Relaxed structures from a DFT study of the Σ17 (530)[001] symmetric tilt grain boundary in diamond-cubic Si

They can include metastable forms and reference structures, such as a clean host or a free molecule. Learned potentials proposed many of the starting structures, and made any amorphous part.

One form of the boundary (Si128), relaxed in r2SCAN:
128
Lattice="5.4442 0 0 0 15.8726 0 0 0 29.9006" pbc="T T T"
Si 4.773 2.304 0.472
Si 0.671 10.241 0.472
Si 3.425 4.208 0.88
Si 2.019 12.144 0.88
Si 4.773 6.097 1.261
Si 0.671 14.033 1.261
Si 2.046 0 1.801
Si 3.399 7.936 1.801
Si 0.671 1.84 2.34
Si 4.773 9.776 2.34
Si 2.019 3.728 2.721
Si 3.425 11.665 2.721
Si 0.671 5.632 3.13
Si 4.773 13.568 3.13
Si 2.036 7.475 3.68
Si 3.409 15.411 3.68
Si 4.767 1.375 4.23
Si 0.678 9.312 4.23
Si 3.366 3.251 4.585
Si 2.078 11.187 4.585
Si 4.677 5.163 4.928
Si 0.767 13.1 4.928
Si 3.346 7.018 5.589
Si 2.098 14.954 5.589
Si 0.695 0.908 6.132
Si 4.749 8.844 6.132
Si 2.011 2.806 6.462
Si 3.433 10.742 6.462
Si 0.557 4.689 6.748
Si 4.887 12.625 6.748
Si 1.842 6.55 7.391
Si 3.602 14.487 7.391
Si 4.898 0.439 8.133
Si 0.547 8.376 8.133
Si 3.389 2.235 8.307
Si 2.056 10.172 8.307
Si 4.565 4.214 8.521
Si 0.879 12.15 8.521
Si 2.722 5.549 9.276
Si 2.722 13.486 9.276
Si 0.879 4.214 10.03
Si 4.565 12.15 10.03
Si 2.056 2.235 10.244
Si 3.389 10.172 10.244
Si 0.547 0.439 10.419
Si 4.898 8.376 10.419
Si 3.602 6.55 11.16
Si 1.842 14.487 11.16
Si 4.887 4.689 11.803
Si 0.557 12.625 11.803
Si 3.433 2.806 12.09
Si 2.011 10.742 12.09
Si 4.749 0.908 12.42
Si 0.695 8.844 12.42
Si 2.098 7.018 12.963
Si 3.346 14.954 12.963
Si 0.767 5.163 13.624
Si 4.677 13.1 13.624
Si 2.078 3.251 13.967
Si 3.366 11.187 13.967
Si 0.678 1.375 14.322
Si 4.767 9.312 14.322
Si 3.409 7.475 14.871
Si 2.036 15.411 14.871
Si 4.773 5.632 15.422
Si 0.671 13.568 15.422
Si 3.425 3.728 15.831
Si 2.019 11.665 15.831
Si 4.773 1.84 16.211
Si 0.671 9.776 16.211
Si 3.399 0 16.751
Si 2.046 7.936 16.751
Si 0.671 6.097 17.291
Si 4.773 14.033 17.291
Si 2.019 4.208 17.671
Si 3.425 12.144 17.671
Si 0.671 2.304 18.08
Si 4.773 10.241 18.08
Si 2.036 0.461 18.631
Si 3.409 8.397 18.631
Si 4.767 6.561 19.18
Si 0.678 14.497 19.18
Si 3.366 4.685 19.535
Si 2.078 12.622 19.535
Si 4.677 2.773 19.878
Si 0.767 10.709 19.878
Si 3.346 0.918 20.539
Si 2.098 8.855 20.539
Si 0.695 7.028 21.082
Si 4.749 14.964 21.082
Si 2.011 5.13 21.412
Si 3.433 13.066 21.412
Si 0.557 3.247 21.699
Si 4.887 11.184 21.699
Si 1.842 1.386 22.342
Si 3.602 9.322 22.342
Si 4.898 7.497 23.083
Si 0.547 15.433 23.083
Si 3.389 5.701 23.257
Si 2.056 13.637 23.257
Si 4.565 3.722 23.472
Si 0.879 11.658 23.472
Si 2.722 2.387 24.226
Si 2.722 10.323 24.226
Si 0.879 3.722 24.981
Si 4.565 11.658 24.981
Si 2.056 5.701 25.195
Si 3.389 13.637 25.195
Si 0.547 7.497 25.369
Si 4.898 15.433 25.369
Si 3.602 1.386 26.111
Si 1.842 9.322 26.111
Si 4.887 3.247 26.754
Si 0.557 11.184 26.754
Si 3.433 5.13 27.04
Si 2.011 13.066 27.04
Si 4.749 7.028 27.37
Si 0.695 14.964 27.37
Si 2.098 0.918 27.913
Si 3.346 8.855 27.913
Si 0.767 2.773 28.574
Si 4.677 10.709 28.574
Si 2.078 4.685 28.917
Si 3.366 12.622 28.917
Si 0.678 6.561 29.272
Si 4.767 14.497 29.272
Si 3.409 0.461 29.822
Si 2.036 8.397 29.822

One form of the boundary (Si128), relaxed in r2SCAN:
128
Lattice="5.4442 0 0 0 15.8726 0 0 0 29.8737" pbc="T T T"
Si 2.257 4.479 0.028
Si 0.886 12.308 0.335
Si 3.634 6.305 0.622
Si 4.958 14.194 0.664
Si 0.887 0.222 0.94
Si 2.292 8.189 1.047
Si 5.013 2.143 1.245
Si 3.61 10.035 1.734
Si 0.864 4.018 1.87
Si 2.174 11.85 2.296
Si 4.99 5.86 2.528
Si 3.569 13.718 2.529
Si 2.228 15.624 2.794
Si 0.952 7.739 2.89
Si 3.608 1.675 3.001
Si 2.305 3.501 3.632
Si 5.035 9.546 3.602
Si 0.843 11.428 4.335
Si 3.603 5.267 4.392
Si 4.785 13.268 4.504
Si 0.728 15.135 4.546
Si 2.264 7.151 4.73
Si 4.985 1.21 4.771
Si 1.361 2.548 5.501
Si 4.083 8.533 5.501
Si 3.181 1.21 6.231
Si 0.459 7.151 6.272
Si 3.382 13.268 6.498
Si 1.994 15.135 6.456
Si 4.563 5.267 6.61
Si 1.879 11.428 6.667
Si 0.417 3.501 7.37
Si 3.131 9.546 7.4
Si 4.558 1.675 8.001
Si 1.771 7.739 8.112
Si 0.494 15.624 8.208
Si 3.176 5.86 8.474
Si 4.597 13.718 8.473
Si 0.548 11.85 8.706
Si 1.858 4.018 9.132
Si 4.556 10.035 9.268
Si 3.153 2.143 9.757
Si 0.431 8.189 9.955
Si 1.835 0.222 10.062
Si 3.209 14.194 10.338
Si 4.532 6.305 10.38
Si 1.836 12.308 10.666
Si 0.465 4.479 10.974
Si 3.213 10.481 11.192
Si 4.565 2.623 11.541
Si 1.832 8.651 11.796
Si 0.454 0.708 11.89
Si 4.557 14.674 12.211
Si 3.186 6.768 12.265
Si 0.475 12.778 12.55
Si 1.826 4.937 12.849
Si 4.548 10.935 13.09
Si 3.197 3.095 13.389
Si 1.835 1.199 13.728
Si 0.463 9.105 13.673
Si 3.177 15.164 14.049
Si 4.554 7.222 14.143
Si 1.843 13.25 14.397
Si 0.491 5.391 14.747
Si 3.187 11.393 14.965
Si 4.558 3.564 15.272
Si 0.487 1.679 15.6
Si 1.81 9.568 15.559
Si 4.557 15.651 15.877
Si 3.153 7.684 15.984
Si 0.431 13.729 16.182
Si 1.834 5.837 16.671
Si 4.58 11.855 16.807
Si 3.27 4.022 17.233
Si 1.875 2.154 17.466
Si 0.454 10.013 17.464
Si 3.216 0.248 17.731
Si 4.493 8.133 17.827
Si 1.836 14.197 17.938
Si 0.409 6.326 18.539
Si 3.14 12.372 18.569
Si 4.601 4.444 19.272
Si 1.841 10.606 19.329
Si 0.66 2.605 19.441
Si 4.716 0.738 19.483
Si 3.181 8.722 19.667
Si 0.459 14.662 19.708
Si 1.361 7.339 20.438
Si 4.083 13.325 20.438
Si 4.986 8.722 21.209
Si 2.263 14.662 21.167
Si 3.45 0.738 21.393
Si 2.063 2.605 21.435
Si 0.881 10.606 21.546
Si 3.565 4.444 21.604
Si 2.313 6.326 22.336
Si 5.027 12.372 22.307
Si 0.886 14.197 22.938
Si 3.674 8.133 23.048
Si 4.95 0.248 23.144
Si 0.847 2.154 23.41
Si 2.268 10.013 23.411
Si 4.896 4.022 23.643
Si 3.587 11.855 24.069
Si 0.888 5.837 24.205
Si 2.291 13.729 24.693
Si 5.014 7.684 24.892
Si 3.609 15.651 24.999
Si 2.235 1.679 25.275
Si 0.912 9.568 25.317
Si 3.608 3.564 25.603
Si 4.98 11.393 25.91
Si 2.231 5.391 26.129
Si 0.879 13.25 26.478
Si 3.612 7.222 26.733
Si 4.99 15.164 26.827
Si 0.887 1.199 27.148
Si 2.259 9.105 27.202
Si 4.969 3.095 27.486
Si 3.619 10.935 27.786
Si 0.896 4.937 28.026
Si 2.247 12.778 28.326
Si 4.981 6.768 28.61
Si 3.609 14.674 28.664
Si 2.268 0.708 28.985
Si 0.89 8.651 29.08
Si 3.601 2.623 29.334
Si 4.953 10.481 29.684

One form of the boundary (Si132), relaxed in r2SCAN:
132
Lattice="5.4442 0 0 0 15.8726 0 0 0 30.8567" pbc="T T T"
Si 2.231 5.132 0.011
Si 0.888 13.044 0.091
Si 3.615 7.004 0.417
Si 4.987 14.921 0.584
Si 2.265 8.887 0.815
Si 0.892 0.932 0.982
Si 3.61 10.765 1.308
Si 4.953 2.804 1.388
Si 0.871 4.661 1.865
Si 2.252 12.599 1.952
Si 4.961 6.528 2.309
Si 3.625 14.447 2.472
Si 0.901 8.403 2.679
Si 2.258 0.456 2.858
Si 5.024 10.296 3.108
Si 3.596 2.359 3.253
Si 2.197 4.213 3.748
Si 0.889 12.134 3.822
Si 3.58 6.058 4.183
Si 4.957 13.97 4.41
Si 2.262 7.955 4.548
Si 0.902 15.842 4.736
Si 3.656 9.852 4.906
Si 4.991 1.869 5.07
Si 0.831 3.77 5.637
Si 2.325 11.662 5.64
Si 4.847 5.569 6.127
Si 0.832 7.358 6.323
Si 3.607 13.505 6.385
Si 5.022 9.251 6.667
Si 2.199 15.418 6.676
Si 3.571 1.525 6.868
Si 2.292 3.428 7.459
Si 1.428 10.529 7.467
Si 3.221 9.102 8.149
Si 3.546 5.31 8.179
Si 2.03 7.12 8.303
Si 0.692 15.056 8.525
Si 4.62 13.247 8.648
Si 4.946 1.165 8.678
Si 1.294 2.593 9.36
Si 0.431 11.365 9.369
Si 4.595 9.461 9.96
Si 3.144 1.315 10.16
Si 0.524 7.482 10.152
Si 4.559 5.569 10.443
Si 1.89 15.294 10.504
Si 3.319 13.506 10.7
Si 0.397 3.726 11.187
Si 1.891 11.706 11.191
Si 3.176 9.805 11.758
Si 4.51 1.916 11.921
Si 1.82 7.906 12.092
Si 0.461 0.019 12.28
Si 3.209 6.033 12.418
Si 4.586 13.994 12.644
Si 1.833 4.198 13.005
Si 0.525 12.149 13.08
Si 4.57 10.296 13.574
Si 3.142 2.359 13.72
Si 0.464 8.392 13.97
Si 1.821 0.466 14.148
Si 4.541 6.511 14.355
Si 3.205 14.464 14.518
Si 0.47 4.663 14.875
Si 1.851 12.598 14.962
Si 3.213 10.74 15.44
Si 4.556 2.829 15.519
Si 1.83 8.868 15.846
Si 0.457 0.951 16.012
Si 3.179 6.985 16.244
Si 4.552 14.94 16.41
Si 1.834 5.107 16.736
Si 0.491 13.068 16.816
Si 4.573 11.211 17.293
Si 3.192 3.274 17.38
Si 0.483 9.345 17.738
Si 1.819 1.426 17.9
Si 4.543 7.47 18.108
Si 3.186 15.417 18.286
Si 0.42 5.577 18.536
Si 1.848 13.513 18.681
Si 3.248 11.66 19.176
Si 4.555 3.739 19.251
Si 1.864 9.815 19.611
Si 0.487 1.903 19.838
Si 3.183 7.917 19.976
Si 4.542 0.03 20.164
Si 1.788 6.02 20.335
Si 0.454 14.004 20.498
Si 3.12 4.21 21.069
Si 4.613 12.103 21.065
Si 0.597 10.303 21.555
Si 1.837 2.367 21.813
Si 4.612 8.514 21.752
Si 3.246 0.454 22.104
Si 0.422 6.621 22.096
Si 1.873 14.348 22.296
Si 4.016 5.343 22.896
Si 3.153 12.444 22.887
Si 2.224 6.771 23.577
Si 1.898 10.562 23.607
Si 3.414 8.753 23.731
Si 4.752 0.816 23.953
Si 0.824 2.626 24.077
Si 0.498 14.707 24.107
Si 5.014 4.508 24.797
Si 4.15 13.28 24.788
Si 0.849 6.411 25.388
Si 4.921 8.39 25.58
Si 2.3 14.558 25.589
Si 3.554 0.578 25.933
Si 0.885 10.304 25.871
Si 2.125 2.367 26.129
Si 3.553 4.167 26.619
Si 5.047 12.146 26.616
Si 2.269 6.067 27.186
Si 0.934 13.956 27.349
Si 3.624 7.966 27.52
Si 4.984 15.854 27.708
Si 2.235 9.839 27.846
Si 0.858 1.879 28.073
Si 3.611 11.675 28.433
Si 4.919 3.724 28.508
Si 0.874 5.577 29.003
Si 2.302 13.513 29.148
Si 4.981 7.481 29.398
Si 3.623 15.406 29.576
Si 0.903 9.362 29.784
Si 2.239 1.409 29.946
Si 4.974 11.21 30.304
Si 3.593 3.275 30.391

The cleaved cell (Si128), relaxed in r2SCAN:
128
Lattice="5.4442 0 0 0 15.8726 0 0 0 42.9006" pbc="T T F"
Si 1.358 6.646 7.008
Si 4.086 14.582 7.008
Si 1.668 2.281 7.694
Si 0.812 4.503 7.692
Si 3.777 10.217 7.694
Si 4.633 12.439 7.692
Si 0.438 0.171 8.116
Si 5.006 8.107 8.116
Si 3.194 6.605 8.569
Si 2.25 14.541 8.569
Si 4.415 4.636 9.066
Si 1.029 12.572 9.066
Si 3.212 2.655 9.484
Si 2.232 10.591 9.484
Si 4.724 0.896 10.033
Si 0.721 8.832 10.033
Si 2.004 6.958 10.549
Si 3.441 14.895 10.549
Si 0.553 5.1 10.894
Si 4.892 13.036 10.894
Si 1.951 3.24 11.39
Si 3.494 11.177 11.39
Si 0.653 1.358 11.874
Si 4.792 9.294 11.874
Si 3.403 7.432 12.378
Si 2.042 15.368 12.378
Si 4.74 5.568 12.846
Si 0.705 13.504 12.846
Si 3.353 3.706 13.255
Si 2.092 11.642 13.255
Si 4.721 1.826 13.713
Si 0.725 9.762 13.712
Si 2.056 7.901 14.249
Si 3.389 15.837 14.249
Si 0.665 6.051 14.716
Si 4.78 13.987 14.716
Si 2.002 4.173 15.135
Si 3.444 12.109 15.135
Si 0.642 2.285 15.563
Si 4.803 10.221 15.563
Si 2.019 0.436 16.108
Si 3.427 8.373 16.108
Si 4.769 6.521 16.624
Si 0.676 14.457 16.624
Si 3.359 4.656 16.994
Si 2.086 12.592 16.994
Si 4.666 2.748 17.365
Si 0.78 10.685 17.364
Si 3.335 0.891 18.012
Si 2.11 8.827 18.012
Si 0.698 6.998 18.532
Si 4.748 14.934 18.532
Si 2.011 5.103 18.876
Si 3.435 13.039 18.876
Si 0.556 3.223 19.173
Si 4.89 11.159 19.173
Si 1.839 1.36 19.815
Si 3.607 9.296 19.815
Si 4.903 7.468 20.543
Si 0.543 15.404 20.543
Si 3.39 5.676 20.721
Si 2.056 13.612 20.721
Si 4.567 3.699 20.944
Si 0.879 11.636 20.944
Si 2.724 2.364 21.695
Si 2.722 10.301 21.695
Si 0.884 3.701 22.45
Si 4.562 11.637 22.449
Si 2.063 5.678 22.664
Si 3.383 13.614 22.664
Si 0.549 7.468 22.835
Si 4.896 15.404 22.835
Si 3.606 1.36 23.576
Si 1.839 9.297 23.576
Si 4.891 3.222 24.218
Si 0.555 11.159 24.218
Si 3.442 5.104 24.51
Si 2.004 13.041 24.51
Si 4.759 7.001 24.846
Si 0.687 14.937 24.846
Si 2.099 0.89 25.373
Si 3.346 8.826 25.373
Si 0.775 2.747 26.032
Si 4.67 10.683 26.031
Si 2.088 4.656 26.387
Si 3.357 12.593 26.387
Si 0.693 6.53 26.751
Si 4.752 14.466 26.75
Si 3.396 0.437 27.288
Si 2.049 8.373 27.288
Si 4.778 2.278 27.822
Si 0.667 10.214 27.822
Si 3.442 4.177 28.249
Si 2.003 12.113 28.248
Si 4.796 6.056 28.645
Si 0.649 13.992 28.645
Si 3.435 7.907 29.152
Si 2.009 15.843 29.152
Si 0.652 1.829 29.704
Si 4.793 9.765 29.704
Si 2.041 3.696 30.092
Si 3.404 11.633 30.092
Si 0.699 5.575 30.518
Si 4.745 13.512 30.518
Si 2.076 7.439 31.016
Si 3.368 15.376 31.016
Si 4.675 1.368 31.547
Si 0.768 9.304 31.547
Si 3.286 3.233 32.044
Si 2.158 11.169 32.044
Si 4.738 5.098 32.35
Si 0.706 13.034 32.35
Si 3.452 6.972 32.86
Si 1.992 14.908 32.86
Si 0.487 0.785 33.449
Si 4.956 8.721 33.45
Si 1.691 2.77 33.861
Si 3.752 10.706 33.861
Si 0.481 4.75 34.334
Si 4.962 12.686 34.334
Si 2.294 6.249 34.78
Si 3.15 14.185 34.78
Si 4.381 0.416 35.231
Si 3.535 2.644 35.226
Si 1.062 8.352 35.231
Si 1.909 10.579 35.227
Si 4.089 4.793 35.892
Si 1.354 12.729 35.892

The cleaved cell (Si128), relaxed in r2SCAN:
128
Lattice="5.4442 0 0 0 15.8726 0 0 0 42.9006" pbc="T T F"
Si 1.463 2.952 6.54
Si 2.054 14.608 6.973
Si 0.925 0.824 7.305
Si 5.15 4.414 7.629
Si 1.914 10.618 7.839
Si 4.509 6.676 7.947
Si 3.262 2.993 8.106
Si 0.998 12.772 8.053
Si 0.614 8.553 8.538
Si 4.495 1.024 8.601
Si 3.255 14.941 8.984
Si 2.311 6.967 9.089
Si 4.595 13.046 9.447
Si 0.769 5.228 9.635
Si 3.274 11.098 9.796
Si 2.037 3.291 10.085
Si 0.604 1.427 10.404
Si 4.766 9.292 10.405
Si 1.945 15.396 10.878
Si 3.418 7.498 11.075
Si 0.604 13.504 11.329
Si 4.782 5.65 11.5
Si 2.036 11.652 11.767
Si 3.404 3.763 11.926
Si 4.723 1.852 12.305
Si 0.66 9.812 12.264
Si 3.334 15.86 12.76
Si 1.992 7.959 12.87
Si 4.732 14.013 13.25
Si 0.659 6.093 13.381
Si 3.384 12.143 13.662
Si 2.004 4.217 13.769
Si 4.748 10.264 14.124
Si 0.645 2.309 14.154
Si 2.009 0.454 14.666
Si 3.389 8.421 14.707
Si 4.73 6.568 15.247
Si 0.636 14.489 15.164
Si 2.046 12.629 15.541
Si 3.343 4.69 15.625
Si 0.74 10.723 15.922
Si 4.653 2.776 15.951
Si 3.315 0.916 16.579
Si 2.072 8.873 16.604
Si 0.669 7.04 17.138
Si 4.724 14.962 17.093
Si 3.399 13.073 17.43
Si 1.978 5.139 17.485
Si 4.857 11.198 17.738
Si 0.532 3.251 17.767
Si 1.819 1.388 18.391
Si 3.577 9.338 18.398
Si 4.87 7.509 19.137
Si 0.518 15.434 19.111
Si 3.363 5.711 19.319
Si 2.032 13.646 19.289
Si 4.535 3.729 19.531
Si 0.85 11.673 19.511
Si 2.694 2.389 20.28
Si 2.693 10.344 20.274
Si 0.855 3.729 21.032
Si 4.539 11.676 21.024
Si 3.359 13.651 21.237
Si 2.028 5.709 21.252
Si 0.52 7.507 21.417
Si 4.874 15.438 21.416
Si 3.58 1.389 22.164
Si 1.81 9.338 22.153
Si 4.863 3.253 22.801
Si 0.528 11.202 22.797
Si 3.411 5.137 23.091
Si 1.987 13.079 23.091
Si 4.724 7.039 23.416
Si 0.666 14.969 23.431
Si 3.318 8.87 23.948
Si 2.078 0.917 23.969
Si 0.748 2.775 24.614
Si 4.641 10.728 24.609
Si 2.055 4.688 24.962
Si 3.333 12.638 24.979
Si 0.656 6.567 25.312
Si 4.747 14.5 25.348
Si 2.005 8.414 25.85
Si 3.387 0.459 25.883
Si 4.761 2.303 26.41
Si 0.636 10.26 26.399
Si 3.412 4.205 26.816
Si 1.976 12.159 26.843
Si 4.751 6.096 27.199
Si 0.632 14.039 27.267
Si 3.378 7.95 27.713
Si 2.038 15.867 27.775
Si 0.664 1.836 28.271
Si 4.731 9.806 28.256
Si 2.021 3.719 28.661
Si 3.374 11.683 28.692
Si 0.668 5.615 29.053
Si 4.716 13.567 29.147
Si 1.999 7.484 29.565
Si 3.358 15.419 29.7
Si 0.654 9.339 30.113
Si 4.793 1.373 30.167
Si 3.408 3.234 30.501
Si 2.029 11.2 30.568
Si 4.708 5.156 30.874
Si 0.666 13.077 30.989
Si 3.384 7.033 31.399
Si 1.975 14.955 31.594
Si 4.747 8.836 31.977
Si 0.584 0.939 32.156
Si 2.078 2.793 32.387
Si 3.356 10.7 32.478
Si 0.733 4.694 32.621
Si 4.76 12.614 32.86
Si 2.071 6.499 33.259
Si 3.476 14.563 33.389
Si 0.518 8.197 33.904
Si 4.858 0.445 34.224
Si 3.504 2.449 34.311
Si 1.803 10.113 34.277
Si 5.056 4.216 34.6
Si 0.59 12.072 34.771
Si 2.719 13.068 35.007
Si 3.449 5.885 35.122
Si 1.959 3.996 35.339
Si 3.654 9.871 35.633
Si 4.728 7.809 35.948
Si 4.28 11.964 36.361
